Relaxed structures: Im-3m Ta(100) on Fd-3m MgSc2S4(100)

5 cells of Ta(100) on 1 of MgSc2S4(100), with [012] along [011]; the film is strained by +2.1% and +2.1% in the plane and −2.8% along its normal. The learned potential PET-MAD placed the film on the substrate, for up to three pairs of terminations. DFT then relaxed up to 6 Å on each side of the interface, with the rest of the substrate held and the rest of the film rigid, and the same atoms of each slab alone.

The interface (7 Mg, 28 S, 14 Sc and 35 Ta atoms), relaxed in r2SCAN+rVV10:
84
Lattice="7.5195 0 0 0 7.5195 0 0 0 43.2" pbc="T T F"
S 5.632 0.377 6.876
S 1.776 1.713 7.61
Sc 3.732 0.363 8.165
Mg 7.416 0.268 8.387
S 3.67 5.584 9.549
Sc 1.825 3.394 9.645
S 0.039 5.493 9.795
S 3.916 1.965 10.122
S 7.278 2.042 10.117
Sc 5.59 3.922 10.113
Mg 3.811 7.317 11.366
S 1.825 3.767 12.338
Sc 0.116 5.681 12.484
S 1.787 0.047 12.641
Sc 0.025 1.949 12.593
S 5.797 3.899 12.568
S 5.83 7.513 12.656
Mg 3.76 3.76 13.878
S 0 1.769 15.129
S 0 5.751 15.129
Sc 1.88 0 15.207
Sc 5.64 0 15.207
S 3.76 1.769 15.286
S 3.76 5.751 15.286
Mg 0 3.76 16.537
S 1.991 0 17.787
S 5.529 0 17.787
Sc 3.76 1.88 17.866
S 1.991 3.76 17.944
S 5.529 3.76 17.944
Sc 3.76 5.64 17.866
Mg 0 0 19.195
S 3.773 2.027 20.433
S 3.75 5.495 20.433
Sc 1.859 3.742 20.528
Sc 5.664 3.779 20.528
S 7.494 1.968 20.646
S 0.028 5.553 20.646
Mg 3.766 0.001 21.716
S 1.732 3.727 23.1
S 5.795 3.801 23.099
Sc 7.461 1.877 23.213
Sc 0.066 5.651 23.211
S 1.85 0.104 23.289
S 5.675 7.423 23.3
Mg 3.764 3.791 24.507
Sc 3.758 0.018 25.067
S 6.752 1.635 25.883
S 0.775 5.918 25.883
Ta 1.432 0.752 26.939
Ta 0.005 3.776 26.947
Ta 6.091 6.8 26.932
Ta 4.533 2.328 27.007
Ta 2.998 5.232 27.006
Ta 3.765 0.019 28.34
Ta 2.246 3.029 28.427
Ta 5.285 4.528 28.427
Ta 6.79 1.512 28.527
Ta 0.737 6.043 28.527
Ta 4.51 2.27 30.041
Ta 3.021 5.287 30.042
Ta 1.521 0.778 30.061
Ta 0.007 3.778 30.054
Ta 6.009 6.779 30.062
Ta 3.765 0.018 31.667
Ta 6.773 1.522 31.667
Ta 2.261 3.026 31.667
Ta 5.269 4.53 31.667
Ta 0.757 6.034 31.667
Ta 1.509 0.77 33.297
Ta 4.517 2.274 33.297
Ta 0.005 3.778 33.297
Ta 3.013 5.282 33.297
Ta 6.021 6.786 33.297
Ta 3.76 0.018 34.941
Ta 6.768 1.522 34.941
Ta 2.257 3.026 34.941
Ta 5.264 4.529 34.941
Ta 0.753 6.033 34.941
Ta 1.503 0.769 36.325
Ta 4.511 2.273 36.325
Ta 7.519 3.777 36.325
Ta 3.007 5.281 36.325
Ta 6.015 6.785 36.325

The slab of Fd-3m MgSc2S4(100) alone (7 Mg, 28 S and 14 Sc atoms), relaxed in r2SCAN+rVV10:
49
Lattice="7.5195 0 0 0 7.5195 0 0 0 33.6" pbc="T T F"
S 5.632 0.377 7.143
S 1.776 1.713 7.878
Sc 3.732 0.363 8.432
Mg 7.416 0.268 8.655
S 3.67 5.584 9.817
Sc 1.825 3.394 9.912
S 0.039 5.493 10.063
S 3.916 1.965 10.39
S 7.278 2.042 10.385
Sc 5.59 3.922 10.381
Mg 3.811 7.317 11.634
S 1.825 3.767 12.605
S 5.797 3.899 12.836
Sc 0.116 5.681 12.751
S 1.787 0.047 12.908
Sc 0.025 1.949 12.86
S 5.83 7.513 12.923
Mg 3.76 3.76 14.145
S 0 1.769 15.396
S 0 5.751 15.396
Sc 1.88 0 15.475
Sc 5.64 0 15.475
S 3.76 1.769 15.553
S 3.76 5.751 15.553
Mg 0 3.76 16.804
S 1.991 0 18.055
S 5.529 0 18.055
Sc 3.76 1.88 18.133
Sc 3.76 5.64 18.133
S 1.991 3.76 18.212
S 5.529 3.76 18.212
Mg 0 0 19.462
S 3.762 2.073 20.686
Sc 1.806 3.79 20.747
S 3.709 5.551 20.703
S 7.377 2.035 20.784
Sc 5.598 3.882 20.872
S 7.512 5.589 21.004
Mg 3.98 0.058 21.98
S 1.797 0.158 23.207
Sc 7.363 1.838 23.247
S 1.723 3.525 23.22
S 5.786 3.808 23.553
Sc 0.368 5.594 23.714
S 5.694 7.437 23.8
Mg 3.484 3.673 24.963
Sc 3.378 7.487 25.181
S 2.015 5.536 25.748
S 3.367 1.87 26.457

The strained slab of Im-3m Ta(100) alone (35 Ta atoms), relaxed in r2SCAN+rVV10:
35
Lattice="7.5195 0 0 0 7.5195 0 0 0 22.4" pbc="T T F"
Ta 1.513 0.773 6.547
Ta 4.52 2.278 6.547
Ta 0.009 3.782 6.547
Ta 3.017 5.285 6.547
Ta 6.024 6.789 6.547
Ta 3.769 0.022 7.918
Ta 6.777 1.526 7.917
Ta 2.265 3.03 7.917
Ta 5.273 4.534 7.918
Ta 0.761 6.037 7.917
Ta 1.515 0.773 9.543
Ta 4.523 2.278 9.544
Ta 0.011 3.782 9.543
Ta 3.019 5.285 9.544
Ta 6.027 6.79 9.544
Ta 3.772 0.022 11.197
Ta 6.78 1.526 11.197
Ta 2.268 3.03 11.197
Ta 5.276 4.534 11.197
Ta 0.764 6.038 11.197
Ta 1.517 0.774 12.827
Ta 4.524 2.278 12.827
Ta 0.013 3.782 12.827
Ta 3.02 5.286 12.827
Ta 6.028 6.79 12.827
Ta 3.768 0.021 14.471
Ta 6.776 1.525 14.471
Ta 2.264 3.029 14.471
Ta 5.272 4.533 14.471
Ta 0.76 6.037 14.471
Ta 1.51 0.773 15.855
Ta 4.518 2.277 15.855
Ta 0.006 3.781 15.855
Ta 3.014 5.285 15.855
Ta 6.022 6.789 15.855
